Relaxed structures: Fm-3m CdO(100) on F-43m GaAs(110)

6 cells of CdO(100) on 3 of GaAs(110), with [011] along [1-1-2]; the film is strained by +4.0% and −2.0% in the plane and −0.8% along its normal. The learned potential PET-MAD placed the film on the substrate, for up to three pairs of terminations. DFT then relaxed up to 6 Å on each side of the interface, with the rest of the substrate held and the rest of the film rigid, and the same atoms of each slab alone.

The interface (36 As, 60 Cd, 36 Ga and 60 O atoms), relaxed in r2SCAN+rVV10:
192
Lattice="3.9949 5.6497 0 -7.9899 5.6497 0 0 0 60.48" pbc="T T F"
As -0.008 1.229 7.424
As -4.003 6.878 7.424
As -0.008 6.878 7.424
Ga -2.005 2.421 8.093
Ga -6 8.071 8.093
Ga -2.005 8.071 8.093
Ga -0.001 0.015 9.578
Ga -3.996 5.665 9.578
Ga -0.001 5.665 9.578
As -5.995 4.246 9.677
As -2 4.246 9.677
As 1.995 4.246 9.677
As -0.001 1.387 11.643
As -3.996 7.037 11.643
As -0.001 7.037 11.643
Ga -1.998 2.811 11.675
Ga -5.993 8.46 11.675
Ga -1.998 8.46 11.675
Ga 0 0 13.657
As -5.992 4.237 13.657
As -1.998 4.237 13.657
As 1.998 4.237 13.657
Ga -3.995 5.65 13.657
Ga 0 5.65 13.657
As 0 1.412 15.654
Ga -1.998 2.825 15.654
Ga 1.998 2.825 15.654
As -3.995 7.062 15.654
As 0 7.062 15.654
Ga -1.998 8.475 15.654
Ga 0 0 17.652
As -5.992 4.237 17.652
As -1.998 4.237 17.652
As 1.998 4.237 17.652
Ga -3.995 5.65 17.652
Ga 0 5.65 17.652
As 0 1.412 19.649
Ga -1.998 2.825 19.649
Ga 1.998 2.825 19.649
As -3.995 7.062 19.649
As 0 7.062 19.649
Ga -1.998 8.475 19.649
Ga 0 0 21.647
As -5.992 4.237 21.647
As -1.998 4.237 21.647
As 1.998 4.237 21.647
Ga -3.995 5.65 21.647
Ga 0 5.65 21.647
As 0 1.412 23.644
Ga -1.998 2.825 23.644
Ga 1.998 2.825 23.644
As -3.995 7.062 23.644
As 0 7.062 23.644
Ga -1.998 8.475 23.644
As -2 4.244 25.613
Ga -4.008 5.635 25.611
As -2.015 9.89 25.61
As 1.987 4.23 25.667
Ga -0.002 5.655 25.653
Ga 3.984 5.654 25.652
Ga -2.026 2.827 27.584
As -4.017 7.095 27.586
As -0.015 7.071 27.643
Ga -2.007 8.478 27.581
As -0.031 1.41 27.665
Ga 1.954 2.809 27.669
Ga -3.997 5.304 29.184
As -1.978 4.101 29.645
As 1.991 4.311 29.618
Ga -0.121 5.644 29.635
Ga -7.896 5.654 29.664
As -1.988 9.709 29.65
O 1.891 3.505 31.293
O 0.062 0.696 31.429
O -0.215 6.156 31.437
Cd -0.197 3.142 32.049
Cd -5.302 7.142 32.136
Cd -0.712 8.259 32.082
Cd -2.676 5.294 32.215
Cd 1.89 6.304 32.182
Cd -3.238 9.894 32.241
O -3.061 7.596 32.261
O -2.382 2.927 32.398
O -4.964 4.93 32.361
O 0.019 3.401 34.339
O 1.961 6.133 34.427
O -5.449 7.209 34.442
Cd 2.282 3.846 34.542
O -2.612 5.307 34.504
Cd -0.358 5.746 34.548
Cd -3.028 7.625 34.54
O -0.719 8.052 34.462
O -3.429 10.041 34.462
Cd 0.279 1.051 34.56
Cd -2.392 2.932 34.587
Cd -5.008 4.817 34.577
O 0.292 1.04 36.839
O -2.371 2.923 36.839
Cd -0.041 3.394 36.839
O 2.289 3.865 36.839
O -5.035 4.806 36.839
Cd -2.704 5.277 36.839
O -0.374 5.748 36.839
Cd 1.956 6.219 36.839
Cd -5.368 7.16 36.839
O -3.037 7.631 36.839
Cd -0.707 8.102 36.839
Cd -3.37 9.985 36.839
Cd 0.292 1.04 39.172
Cd -2.371 2.923 39.172
O -0.041 3.394 39.172
Cd 2.289 3.865 39.172
Cd -5.035 4.806 39.172
O -2.704 5.277 39.172
Cd -0.374 5.748 39.172
O 1.956 6.219 39.172
O -5.368 7.16 39.172
Cd -3.037 7.631 39.172
O -0.707 8.102 39.172
O -3.37 9.985 39.172
O 0.292 1.04 41.505
O -2.371 2.923 41.505
Cd -0.041 3.394 41.505
O 2.289 3.865 41.505
O -5.035 4.806 41.505
Cd -2.704 5.277 41.505
O -0.374 5.748 41.505
Cd 1.956 6.219 41.505
Cd -5.368 7.16 41.505
O -3.037 7.631 41.505
Cd -0.707 8.102 41.505
Cd -3.37 9.985 41.505
Cd 0.292 1.04 43.839
Cd -2.371 2.923 43.839
O -0.041 3.394 43.839
Cd 2.289 3.865 43.839
Cd -5.035 4.806 43.839
O -2.704 5.277 43.839
Cd -0.374 5.748 43.839
O 1.956 6.219 43.839
O -5.368 7.16 43.839
Cd -3.037 7.631 43.839
O -0.707 8.102 43.839
O -3.37 9.985 43.839
O 0.292 1.04 46.172
O -2.371 2.923 46.172
Cd -0.041 3.394 46.172
O 2.289 3.865 46.172
O -5.035 4.806 46.172
Cd -2.704 5.277 46.172
O -0.374 5.748 46.172
Cd 1.956 6.219 46.172
Cd -5.368 7.16 46.172
O -3.037 7.631 46.172
Cd -0.707 8.102 46.172
Cd -3.37 9.985 46.172
Cd 0.292 1.04 48.505
Cd -2.371 2.923 48.505
O -0.041 3.394 48.505
Cd 2.289 3.865 48.505
Cd -5.035 4.806 48.505
O -2.704 5.277 48.505
Cd -0.374 5.748 48.505
O 1.956 6.219 48.505
O -5.368 7.16 48.505
Cd -3.037 7.631 48.505
O -0.707 8.102 48.505
O -3.37 9.985 48.505
O 0.291 1.041 50.812
O -2.372 2.924 50.812
Cd -0.04 3.394 50.82
O 2.289 3.866 50.812
O -5.035 4.807 50.812
Cd -2.704 5.277 50.82
O -0.375 5.749 50.812
Cd 1.957 6.218 50.82
Cd -5.367 7.16 50.82
O -3.038 7.632 50.812
Cd -0.706 8.102 50.82
Cd -3.37 9.985 50.82
Cd 0.294 1.041 53.121
Cd -2.369 2.924 53.121
O -0.042 3.394 53.13
Cd 2.292 3.866 53.121
Cd -5.032 4.808 53.121
O -2.705 5.277 53.13
Cd -0.372 5.749 53.121
O 1.955 6.219 53.13
O -5.369 7.16 53.13
Cd -3.035 7.632 53.121
O -0.708 8.102 53.13
O -3.371 9.985 53.13

The strained slab of Fm-3m CdO(100) alone (60 Cd and 60 O atoms), relaxed in r2SCAN+rVV10:
120
Lattice="3.9949 5.6497 0 -7.9899 5.6497 0 0 0 34.56" pbc="T T F"
O 0.263 1.026 6.814
O -2.4 2.909 6.814
Cd -0.069 3.38 6.833
O 2.261 3.851 6.814
O -5.063 4.792 6.814
Cd -2.733 5.263 6.833
O -0.403 5.734 6.814
Cd 1.928 6.205 6.833
Cd -5.396 7.146 6.833
O -3.066 7.617 6.814
Cd -0.735 8.088 6.833
Cd -3.398 9.971 6.833
Cd 0.263 1.026 9.132
Cd -2.4 2.909 9.132
O -0.07 3.38 9.135
Cd 2.261 3.85 9.132
Cd -5.063 4.792 9.132
O -2.733 5.263 9.135
Cd -0.402 5.734 9.132
O 1.928 6.205 9.135
O -5.396 7.146 9.135
Cd -3.066 7.617 9.132
O -0.736 8.088 9.135
O -3.399 9.971 9.135
O 0.263 1.026 11.446
O -2.4 2.909 11.446
Cd -0.07 3.38 11.446
O 2.261 3.85 11.446
O -5.063 4.792 11.446
Cd -2.733 5.263 11.446
O -0.403 5.734 11.446
Cd 1.928 6.204 11.446
Cd -5.396 7.146 11.446
O -3.066 7.617 11.446
Cd -0.736 8.088 11.446
Cd -3.399 9.971 11.446
Cd 0.263 1.026 13.78
Cd -2.4 2.909 13.78
O -0.07 3.38 13.78
Cd 2.261 3.85 13.78
Cd -5.063 4.792 13.78
O -2.733 5.263 13.78
Cd -0.403 5.734 13.78
O 1.928 6.204 13.78
O -5.396 7.146 13.78
Cd -3.066 7.617 13.78
O -0.736 8.088 13.78
O -3.399 9.971 13.78
O 0.263 1.026 16.113
O -2.4 2.909 16.113
Cd -0.07 3.38 16.113
O 2.261 3.85 16.113
O -5.063 4.792 16.113
Cd -2.733 5.263 16.113
O -0.403 5.734 16.113
Cd 1.928 6.204 16.113
Cd -5.396 7.146 16.113
O -3.066 7.617 16.113
Cd -0.736 8.088 16.113
Cd -3.399 9.971 16.113
Cd 0.263 1.026 18.446
Cd -2.4 2.909 18.446
O -0.07 3.38 18.446
Cd 2.261 3.85 18.446
Cd -5.063 4.792 18.446
O -2.733 5.263 18.446
Cd -0.403 5.734 18.446
O 1.928 6.204 18.446
O -5.396 7.146 18.446
Cd -3.066 7.617 18.446
O -0.736 8.088 18.446
O -3.399 9.971 18.446
O 0.263 1.026 20.78
O -2.4 2.909 20.78
Cd -0.07 3.38 20.78
O 2.261 3.85 20.78
O -5.063 4.792 20.78
Cd -2.733 5.263 20.78
O -0.403 5.734 20.78
Cd 1.928 6.204 20.78
Cd -5.396 7.146 20.78
O -3.066 7.617 20.78
Cd -0.736 8.088 20.78
Cd -3.399 9.971 20.78
Cd 0.263 1.026 23.113
Cd -2.4 2.909 23.113
O -0.07 3.38 23.113
Cd 2.261 3.85 23.113
Cd -5.063 4.792 23.113
O -2.733 5.263 23.113
Cd -0.403 5.734 23.113
O 1.928 6.204 23.113
O -5.396 7.146 23.113
Cd -3.066 7.617 23.113
O -0.736 8.088 23.113
O -3.399 9.971 23.113
O 0.262 1.026 25.419
O -2.401 2.91 25.419
Cd -0.069 3.379 25.428
O 2.26 3.851 25.419
O -5.064 4.793 25.419
Cd -2.732 5.262 25.428
O -0.403 5.734 25.419
Cd 1.928 6.204 25.428
Cd -5.396 7.146 25.428
O -3.067 7.618 25.419
Cd -0.735 8.087 25.428
Cd -3.398 9.97 25.428
Cd 0.266 1.026 27.729
Cd -2.398 2.91 27.729
O -0.071 3.379 27.738
Cd 2.263 3.851 27.729
Cd -5.061 4.793 27.729
O -2.734 5.263 27.738
Cd -0.4 5.735 27.729
O 1.927 6.204 27.738
O -5.397 7.146 27.738
Cd -3.064 7.618 27.729
O -0.737 8.087 27.738
O -3.4 9.971 27.738
